Relaxed structures from a DFT study of Ca on Hf's site next to N on O's site in HfO2 (P21/c); at a 3-fold site of O

They can include metastable forms, forms that only their symmetry keeps from distorting, and reference structures, such as a clean host or a free molecule. Many lattices were held, and may come from another functional. Learned potentials proposed many of the starting structures, and made any amorphous part.

A supercell with the defect (1 Ca, 31 Hf, 1 N and 63 O atoms, charge +1, net moment 2 μB), relaxed in r2SCAN:
96
Lattice="1.7293 0 -10.4475 9.3624 0 5.2101 -5.1136 -10.3633 0.0068" pbc="T T T"
Hf 0.378 -2.403 -9.362
Ca 2.536 -0.015 -8.988
O -0.713 -6.026 -8.639
O 4.518 -0.842 -8.586
N -1.276 -8.48 -8.437
O 1.155 -9.022 -7.932
O 1.053 -3.881 -7.942
O 1.601 -6.505 -7.709
O 1.435 -1.427 -7.68
O -1.432 -9.041 -7.312
O 3.388 -4.256 -7.036
Hf 5.263 -0.302 -6.757
Hf -0.032 -5.387 -6.739
Hf 5.063 -5.366 -6.746
Hf 2.25 -7.994 -6.284
Hf 7.326 -2.854 -6.312
Hf 2.173 -2.793 -6.303
O 3.95 -6.897 -6.019
O -1.275 -6.824 -5.977
O 3.861 -1.579 -6.021
O 5.842 -9.034 -5.384
O 0.652 -9.126 -5.348
O 0.626 -3.924 -5.328
O 5.71 -3.928 -5.332
O 1.097 -6.455 -5.117
O 6.281 -6.448 -5.114
O 6.24 -1.292 -5.122
O 1.105 -1.241 -5.109
O -2.125 -8.772 -4.571
O 2.971 -8.647 -4.401
O 8.04 -3.483 -4.43
O 2.932 -3.446 -4.415
Hf -0.466 -7.573 -4.166
Hf 4.709 -7.586 -4.112
Hf -0.452 -2.383 -4.141
Hf 4.64 -2.355 -4.133
Hf -3.373 -10.163 -3.693
Hf 1.761 -10.156 -3.696
Hf 1.759 -4.974 -3.706
Hf 6.871 -4.964 -3.699
O 3.49 -6.053 -3.447
O 3.458 -0.872 -3.384
O 8.589 -0.857 -3.444
O -1.723 -6.182 -3.343
O 0.167 -9.033 -2.732
O 0.151 -3.884 -2.718
O 5.296 -3.83 -2.734
O 5.294 -8.969 -2.589
O 0.658 -6.528 -2.514
O 5.797 -6.466 -2.511
O 0.697 -1.347 -2.535
O 5.782 -1.327 -2.515
O -2.644 -9.461 -1.754
O 2.471 -9.519 -1.802
O 2.481 -4.33 -1.82
O 7.623 -4.294 -1.824
Hf 4.191 -5.367 -1.559
Hf -0.911 -5.456 -1.51
Hf 4.2 -0.213 -1.522
Hf 9.334 -0.214 -1.538
Hf 1.32 -8.007 -1.125
Hf 1.286 -2.816 -1.104
Hf 6.436 -2.801 -1.102
Hf 6.294 -7.879 -1.02
O 3.046 -6.92 -0.84
O 3.024 -1.718 -0.808
O 8.147 -1.721 -0.802
O -2.108 -7.003 -0.649
O -0.278 -9.091 -0.093
O 4.829 -9.099 -0.069
O -0.266 -3.987 -0.109
O 4.879 -3.936 -0.13
O 0.139 -1.404 -0.021
O 0.295 -6.432 0.102
O 5.327 -6.438 0.106
O 5.363 -1.251 0.096
O 2.03 -8.626 0.796
O 7.192 -3.483 0.804
O 2.055 -3.425 0.799
Hf 3.721 -7.553 1.072
Hf -1.129 -7.486 1.146
Hf 3.794 -2.366 1.068
Hf 0.926 -10.17 1.518
Hf 6.006 -4.951 1.512
Hf 0.902 -4.913 1.523
O 2.597 -6.025 1.801
O 7.756 -0.866 1.795
O 4.425 -9.018 2.463
O 4.446 -3.848 2.487
O 4.884 -6.502 2.681
O 5.041 -1.357 2.743
O 1.682 -9.496 3.431
O 6.741 -4.38 3.419
Hf 8.487 -0.242 3.692
Hf 5.489 -7.913 4.003
O 7.24 -1.723 4.397

A supercell with the defect (1 Ca, 31 Hf, 1 N and 63 O atoms, charge +1, net moment 2 μB), relaxed in HSE06:
96
Lattice="1.7293 0 -10.4475 9.3624 0 5.2101 -5.1136 -10.3633 0.0068" pbc="T T T"
Hf 0.371 -2.404 -9.362
Ca 2.533 -0.026 -8.986
O -0.716 -6.034 -8.626
O 4.508 -0.869 -8.561
N -1.27 -8.498 -8.435
O 1.163 -9.026 -7.939
O 1.065 -3.884 -7.949
O 1.591 -6.506 -7.704
O 1.423 -1.429 -7.673
O -1.426 -9.038 -7.318
O 3.399 -4.241 -7.054
Hf 5.265 -0.312 -6.751
Hf -0.037 -5.388 -6.742
Hf 5.058 -5.366 -6.746
Hf 2.256 -7.997 -6.284
Hf 7.332 -2.856 -6.313
Hf 2.178 -2.793 -6.304
O 3.94 -6.881 -6.001
O -1.283 -6.816 -5.967
O 3.858 -1.574 -6.004
O 0.666 -9.128 -5.353
O 5.857 -9.034 -5.389
O 0.637 -3.921 -5.337
O 5.724 -3.93 -5.34
O 1.085 -6.456 -5.111
O 6.272 -6.452 -5.108
O 6.23 -1.296 -5.114
O 1.097 -1.24 -5.104
O -2.123 -8.775 -4.579
O 2.986 -8.666 -4.419
O 2.943 -3.462 -4.433
O 8.051 -3.501 -4.448
Hf -0.473 -7.572 -4.166
Hf 4.707 -7.585 -4.112
Hf -0.455 -2.381 -4.143
Hf 4.635 -2.356 -4.133
Hf -3.369 -10.161 -3.692
Hf 1.766 -10.155 -3.694
Hf 1.761 -4.973 -3.708
Hf 6.877 -4.966 -3.7
O 3.479 -6.069 -3.431
O 3.45 -0.884 -3.371
O 8.578 -0.874 -3.426
O -1.728 -6.19 -3.332
O 0.178 -9.033 -2.739
O 0.163 -3.883 -2.726
O 5.308 -3.831 -2.742
O 5.302 -8.966 -2.587
O 0.647 -6.526 -2.507
O 5.787 -6.462 -2.505
O 0.687 -1.342 -2.531
O 5.772 -1.325 -2.507
O 2.482 -9.501 -1.82
O -2.637 -9.449 -1.768
O 2.494 -4.31 -1.841
O 7.633 -4.28 -1.84
Hf 4.186 -5.365 -1.563
Hf -0.914 -5.456 -1.511
Hf 4.196 -0.213 -1.522
Hf 9.33 -0.213 -1.537
Hf 1.323 -8.007 -1.126
Hf 1.288 -2.815 -1.105
Hf 6.441 -2.801 -1.103
Hf 6.29 -7.872 -1.014
O 3.035 -6.903 -0.823
O 3.011 -1.698 -0.788
O 8.136 -1.704 -0.785
O -2.113 -6.997 -0.64
O -0.27 -9.087 -0.1
O 4.835 -9.096 -0.071
O -0.253 -3.989 -0.118
O 4.892 -3.936 -0.139
O 0.13 -1.411 -0.02
O 0.287 -6.433 0.109
O 5.318 -6.441 0.111
O 5.351 -1.252 0.104
O 2.041 -8.643 0.778
O 7.202 -3.496 0.786
O 2.068 -3.445 0.777
Hf 3.716 -7.553 1.072
Hf -1.128 -7.481 1.148
Hf 3.79 -2.366 1.067
Hf 0.931 -10.169 1.52
Hf 0.908 -4.912 1.522
Hf 6.012 -4.949 1.51
O 2.587 -6.041 1.819
O 7.746 -0.883 1.814
O 4.436 -9.015 2.458
O 4.459 -3.85 2.478
O 4.875 -6.499 2.689
O 5.038 -1.354 2.754
O 1.695 -9.478 3.412
O 6.754 -4.364 3.401
Hf 8.482 -0.245 3.691
Hf 5.49 -7.911 3.998
O 7.227 -1.705 4.418

A supercell with the defect (1 Ca, 31 Hf, 1 N and 63 O atoms, charge +1, net moment 2 μB), relaxed in PBEsol:
96
Lattice="1.7293 0 -10.4475 9.3624 0 5.2101 -5.1136 -10.3633 0.0068" pbc="T T T"
Hf 0.38 -2.397 -9.362
Ca 2.536 -0.006 -8.987
O -0.718 -6.027 -8.639
O 4.51 -0.844 -8.578
N -1.261 -8.478 -8.447
O 1.153 -9.024 -7.927
O 1.053 -3.88 -7.94
O 1.598 -6.506 -7.709
O 1.436 -1.426 -7.684
O -1.421 -9.031 -7.317
O 3.389 -4.259 -7.037
Hf 5.267 -0.307 -6.754
Hf -0.03 -5.393 -6.739
Hf 5.065 -5.372 -6.746
Hf 2.248 -7.999 -6.283
Hf 7.325 -2.86 -6.311
Hf 2.172 -2.798 -6.305
O 3.947 -6.898 -6.017
O -1.277 -6.825 -5.978
O 3.863 -1.585 -6.018
O 5.839 -9.036 -5.386
O 0.652 -9.128 -5.344
O 0.627 -3.925 -5.328
O 5.712 -3.93 -5.329
O 1.095 -6.455 -5.118
O 6.279 -6.447 -5.119
O 6.243 -1.293 -5.121
O 1.106 -1.24 -5.112
O -2.122 -8.771 -4.573
O 2.974 -8.648 -4.401
O 8.045 -3.487 -4.432
O 2.934 -3.447 -4.416
Hf -0.465 -7.568 -4.164
Hf 4.713 -7.583 -4.112
Hf -0.449 -2.379 -4.14
Hf 4.641 -2.35 -4.133
Hf -3.374 -10.156 -3.694
Hf 1.759 -10.151 -3.694
Hf 1.757 -4.969 -3.707
Hf 6.865 -4.96 -3.7
O 3.487 -6.054 -3.447
O 3.456 -0.871 -3.385
O 8.585 -0.86 -3.44
O -1.723 -6.179 -3.345
O 0.167 -9.033 -2.729
O 0.152 -3.883 -2.716
O 5.297 -3.829 -2.732
O 5.299 -8.97 -2.59
O 0.656 -6.529 -2.516
O 5.796 -6.466 -2.515
O 0.696 -1.347 -2.536
O 5.78 -1.328 -2.515
O -2.643 -9.46 -1.759
O 2.475 -9.518 -1.803
O 2.484 -4.329 -1.822
O 7.624 -4.295 -1.826
Hf 4.192 -5.372 -1.56
Hf -0.91 -5.462 -1.509
Hf 4.201 -0.218 -1.521
Hf 9.337 -0.219 -1.538
Hf 1.316 -8.012 -1.125
Hf 1.282 -2.82 -1.103
Hf 6.433 -2.806 -1.102
Hf 6.293 -7.881 -1.021
O 3.043 -6.921 -0.839
O 3.019 -1.716 -0.804
O 8.144 -1.721 -0.8
O -2.109 -7.003 -0.651
O -0.278 -9.092 -0.091
O 4.831 -9.1 -0.069
O -0.266 -3.986 -0.109
O 4.879 -3.937 -0.128
O 0.141 -1.399 -0.02
O 0.295 -6.43 0.1
O 5.326 -6.437 0.101
O 5.36 -1.251 0.095
O 2.031 -8.627 0.795
O 7.194 -3.481 0.802
O 2.058 -3.427 0.797
Hf -1.134 -7.489 1.149
Hf 3.723 -7.549 1.07
Hf 3.794 -2.361 1.071
Hf 0.924 -10.166 1.517
Hf 0.899 -4.911 1.522
Hf 6.005 -4.945 1.511
O 2.594 -6.026 1.804
O 7.753 -0.866 1.796
O 4.423 -9.017 2.462
O 4.446 -3.849 2.489
O 4.883 -6.504 2.677
O 5.041 -1.361 2.741
O 1.68 -9.498 3.429
O 6.744 -4.379 3.416
Hf 8.488 -0.246 3.691
Hf 5.485 -7.917 4.002
O 7.238 -1.721 4.4

A supercell with the defect (1 Ca, 31 Hf, 1 N and 63 O atoms, charge +1, net moment 2 μB), relaxed in RPBE:
96
Lattice="1.7293 0 -10.4475 9.3624 0 5.2101 -5.1136 -10.3633 0.0068" pbc="T T T"
Hf 0.386 -2.398 -9.363
Ca 2.547 -0.007 -8.993
O -0.701 -6.006 -8.664
O 4.546 -0.789 -8.634
N -1.291 -8.451 -8.471
O 1.147 -9.013 -7.924
O 1.037 -3.873 -7.931
O 1.617 -6.502 -7.714
O 1.455 -1.421 -7.691
O -1.431 -9.017 -7.335
O 3.369 -4.285 -7.001
Hf 5.265 -0.295 -6.769
Hf -0.031 -5.39 -6.738
Hf 5.068 -5.369 -6.743
Hf 2.247 -7.992 -6.283
Hf 7.321 -2.856 -6.308
Hf 2.166 -2.792 -6.303
O 3.974 -6.934 -6.053
O 3.864 -1.582 -6.052
O -1.272 -6.833 -5.986
O 5.828 -9.041 -5.37
O 0.633 -9.129 -5.345
O 0.611 -3.93 -5.319
O 5.691 -3.931 -5.321
O 1.11 -6.453 -5.126
O 6.296 -6.446 -5.115
O 6.253 -1.288 -5.132
O 1.116 -1.237 -5.117
O -2.128 -8.773 -4.563
O 2.944 -8.611 -4.364
O 2.91 -3.416 -4.384
O 8.018 -3.449 -4.394
Hf -0.463 -7.574 -4.166
Hf 4.713 -7.591 -4.109
Hf -0.451 -2.385 -4.14
Hf 4.641 -2.352 -4.136
Hf -3.378 -10.163 -3.69
Hf 1.755 -10.157 -3.697
Hf 1.756 -4.976 -3.705
Hf 6.864 -4.962 -3.696
O 3.51 -6.021 -3.481
O 8.612 -0.822 -3.48
O -1.719 -6.173 -3.358
O 3.471 -0.851 -3.406
O 0.151 -9.034 -2.724
O 0.131 -3.886 -2.71
O 5.278 -3.826 -2.724
O 5.289 -8.976 -2.587
O 0.67 -6.535 -2.526
O 5.805 -6.473 -2.516
O 0.708 -1.357 -2.542
O 5.796 -1.333 -2.526
O 2.449 -9.557 -1.768
O 2.453 -4.37 -1.782
O 7.602 -4.323 -1.796
O -2.663 -9.489 -1.722
Hf 4.192 -5.37 -1.557
Hf -0.911 -5.459 -1.51
Hf 4.202 -0.217 -1.52
Hf 9.338 -0.216 -1.541
Hf 1.317 -8.01 -1.127
Hf 1.281 -2.818 -1.103
Hf 6.43 -2.803 -1.101
Hf 6.291 -7.884 -1.018
O 3.068 -6.959 -0.873
O 3.044 -1.756 -0.84
O 8.167 -1.757 -0.836
O -2.097 -7.021 -0.667
O -0.291 -9.097 -0.088
O 4.816 -9.105 -0.061
O -0.284 -3.987 -0.099
O 4.86 -3.939 -0.119
O 0.154 -1.389 -0.024
O 0.311 -6.426 0.091
O 5.335 -6.432 0.103
O 5.378 -1.249 0.086
O 2.003 -8.59 0.832
O 7.171 -3.457 0.836
O 2.024 -3.379 0.841
Hf 3.721 -7.552 1.074
Hf -1.127 -7.491 1.141
Hf 3.794 -2.364 1.069
Hf 0.921 -10.171 1.516
Hf 5.998 -4.951 1.518
Hf 0.896 -4.91 1.526
O 2.621 -5.985 1.766
O 7.778 -0.83 1.76
O 4.409 -9.018 2.474
O 4.428 -3.845 2.498
O 4.894 -6.511 2.677
O 5.05 -1.366 2.731
O 1.654 -9.535 3.469
O 6.715 -4.413 3.453
Hf 8.49 -0.24 3.693
Hf 5.487 -7.92 4.016
O 7.265 -1.76 4.36
